Relaxed structures: Pna21 BiInO3(010) on Pm-3m BaSnO3(110)

1 cell of BiInO3(010) on 2 of BaSnO3(110), with [100] along [1-10]; the film is strained by −0.9% and −2.4% in the plane and +1.7% along its normal. The learned potential PET-MAD placed the film on the substrate, for up to three pairs of terminations. DFT then relaxed up to 6 Å on each side of the interface, with the rest of the substrate held and the rest of the film rigid, and the same atoms of each slab alone.

The interface (14 Ba, 14 Bi, 14 In, 84 O and 14 Sn atoms), relaxed in r2SCAN+rVV10:
140
Lattice="0 5.8312 0 -8.2465 0 0 0 0 53.76" pbc="T T F"
O -6.184 4.471 7.068
O -2.061 4.471 7.068
Ba -8.245 5.684 8.076
Ba -4.122 5.684 8.076
O -8.245 2.621 8.22
O -4.122 2.621 8.22
Sn -6.183 2.974 8.317
Sn -2.06 2.974 8.317
O -6.185 1.304 9.515
O -2.061 1.304 9.515
O -6.188 4.23 9.888
O -2.065 4.23 9.888
O -4.124 0.017 11.147
O -0.001 0.017 11.147
Ba -4.126 2.889 11.198
Ba -0.003 2.889 11.198
Sn -6.185 5.826 11.151
Sn -2.062 5.826 11.151
O -6.185 1.458 12.62
O -2.062 1.458 12.62
O -6.185 4.373 12.62
O -2.062 4.373 12.62
Ba -4.123 0 14.078
Ba 0 0 14.078
Sn -6.185 2.916 14.078
O -4.123 2.916 14.078
Sn -2.062 2.916 14.078
O 0 2.916 14.078
O -6.185 1.458 15.536
O -2.062 1.458 15.536
O -6.185 4.373 15.536
O -2.062 4.373 15.536
Sn -6.185 0 16.994
O -4.123 0 16.994
Sn -2.062 0 16.994
O 0 0 16.994
Ba -4.123 2.916 16.994
Ba 0 2.916 16.994
O -6.185 1.458 18.451
O -2.062 1.458 18.451
O -6.185 4.373 18.451
O -2.062 4.373 18.451
Ba -4.123 0 19.909
Ba 0 0 19.909
Sn -6.185 2.916 19.909
O -4.123 2.916 19.909
Sn -2.062 2.916 19.909
O 0 2.916 19.909
O -6.185 1.458 21.367
O -2.062 1.458 21.367
O -6.185 4.373 21.367
O -2.062 4.373 21.367
O -8.245 0.012 22.749
Ba -8.245 2.906 22.813
Ba -4.125 2.924 22.8
Sn -6.199 5.828 22.83
Sn -2.046 5.83 22.824
O -4.123 0.014 22.874
O -1.964 4.316 24.203
O -6.281 1.419 24.337
O -6.274 4.344 24.26
O -1.957 1.407 24.355
O -4.118 2.862 25.486
Ba -4.112 0.051 25.703
Sn -2.104 2.948 25.746
Ba -0.018 5.783 25.707
Sn -6.159 2.913 25.757
O -8.233 2.884 25.984
O -2.205 4.529 26.989
O -5.835 4.428 27.102
O -5.857 1.642 27.388
O -2.159 1.724 27.436
O -0.019 0.305 28.302
Bi -0.386 2.519 28.591
Bi -4.558 3.177 28.656
In -2.102 5.709 28.709
In -6.287 5.795 28.718
O -4.163 5.482 29.235
O -6.392 3.789 29.669
O -1.47 4.112 29.947
O -1.499 1.313 30.28
O -6.311 0.921 30.633
O -4.146 2.636 30.933
Bi -4.403 0.304 31.506
In -6.241 2.897 31.586
In -2.157 2.896 31.574
Bi -0.292 5.468 31.554
O -8.241 3.221 32.224
O -2.219 4.889 32.484
O -5.574 4.614 32.705
O -5.58 1.684 33.275
O -2.195 1.937 33.491
O -8.219 0.226 33.76
Bi -0.234 2.566 34.396
Bi -4.364 3.223 34.423
In -6.221 5.809 34.416
In -2.092 5.796 34.409
O -4.097 5.542 35.068
O -6.318 3.829 35.33
O -1.442 4.099 35.548
O -1.438 1.185 36.126
O -6.317 0.913 36.35
O -4.096 2.625 36.61
Bi -4.365 0.306 37.257
In -6.221 2.892 37.263
In -2.091 2.88 37.269
Bi -0.234 5.482 37.282
O -8.22 3.143 37.918
O -2.197 4.853 38.185
O -5.582 4.6 38.402
O -5.58 1.684 38.986
O -2.195 1.937 39.202
O -8.219 0.226 39.471
Bi -0.234 2.566 40.107
Bi -4.364 3.223 40.133
In -6.221 5.809 40.126
In -2.092 5.796 40.12
O -4.097 5.542 40.779
O -6.318 3.829 41.04
O -1.442 4.099 41.258
O -1.427 1.249 41.84
O -6.356 0.934 42.05
O -4.077 2.596 42.26
Bi -4.286 0.338 42.924
Bi -0.216 5.527 42.908
In -6.268 2.882 42.982
In -2.101 2.928 43.039
O -2.248 4.983 43.688
O -0.001 3.249 43.836
O -5.383 4.451 44.1
O -5.61 1.777 44.7
O -0.025 0.408 44.988
O -2.465 2.078 44.964
In -6.278 0.012 45.578
In -2.206 0.095 45.619
Bi -0.241 2.92 46.029
Bi -4.53 3.349 45.989
O -4.222 5.548 46.224
O -6.602 4.014 46.547
O -1.553 4.343 46.702

The strained slab of Pna21 BiInO3(010) alone (14 Bi, 14 In and 42 O atoms), relaxed in r2SCAN+rVV10:
70
Lattice="0 5.8312 0 -8.2465 0 0 0 0 32" pbc="T T F"
O -5.656 1.435 6.562
O -2.471 1.771 6.726
O -0.093 0.25 7.031
Bi -4.349 2.859 7.243
Bi -0.405 2.439 7.279
In -6.328 5.697 7.654
In -2.145 5.772 7.698
O -6.586 3.715 8.309
O -4.141 5.389 8.282
O -1.488 4 8.562
O -1.258 1.329 9.163
O -4.118 2.538 9.426
O -6.372 0.806 9.573
In -6.222 2.852 10.223
In -2.137 2.899 10.285
Bi -4.337 0.251 10.358
Bi -0.154 5.446 10.359
O -8.199 3.193 10.996
O -2.228 4.849 11.213
O -5.553 4.539 11.418
O -5.572 1.692 12.007
O -2.187 1.945 12.223
O -8.211 0.235 12.492
Bi -0.226 2.574 13.129
In -6.213 5.818 13.148
In -2.085 5.805 13.141
Bi -4.356 3.232 13.155
O -4.089 5.55 13.8
O -6.31 3.838 14.062
O -1.435 4.107 14.28
O -1.43 1.194 14.858
O -6.309 0.922 15.083
O -4.088 2.633 15.342
Bi -4.357 0.315 15.99
In -6.213 2.901 15.995
In -2.083 2.889 16.001
Bi -0.226 5.491 16.015
O -8.212 3.152 16.65
O -2.189 4.862 16.918
O -5.574 4.608 17.134
O -5.572 1.692 17.718
O -2.187 1.945 17.934
O -8.211 0.235 18.203
Bi -0.226 2.574 18.839
Bi -4.356 3.232 18.866
In -6.213 5.818 18.859
In -2.085 5.805 18.852
O -4.089 5.55 19.511
O -6.31 3.838 19.773
O -1.435 4.107 19.991
O -1.419 1.257 20.572
O -6.348 0.943 20.782
O -4.069 2.604 20.992
Bi -0.208 5.536 21.641
Bi -4.278 0.346 21.657
In -6.26 2.891 21.714
In -2.094 2.937 21.771
O -2.24 4.992 22.42
O -8.24 3.258 22.568
O -5.375 4.46 22.833
O -5.602 1.786 23.433
O -0.017 0.417 23.72
O -2.457 2.086 23.697
In -6.27 0.021 24.31
In -2.198 0.104 24.351
Bi -4.522 3.358 24.722
Bi -0.233 2.928 24.762
O -4.214 5.557 24.956
O -6.594 4.023 25.28
O -1.546 4.352 25.435
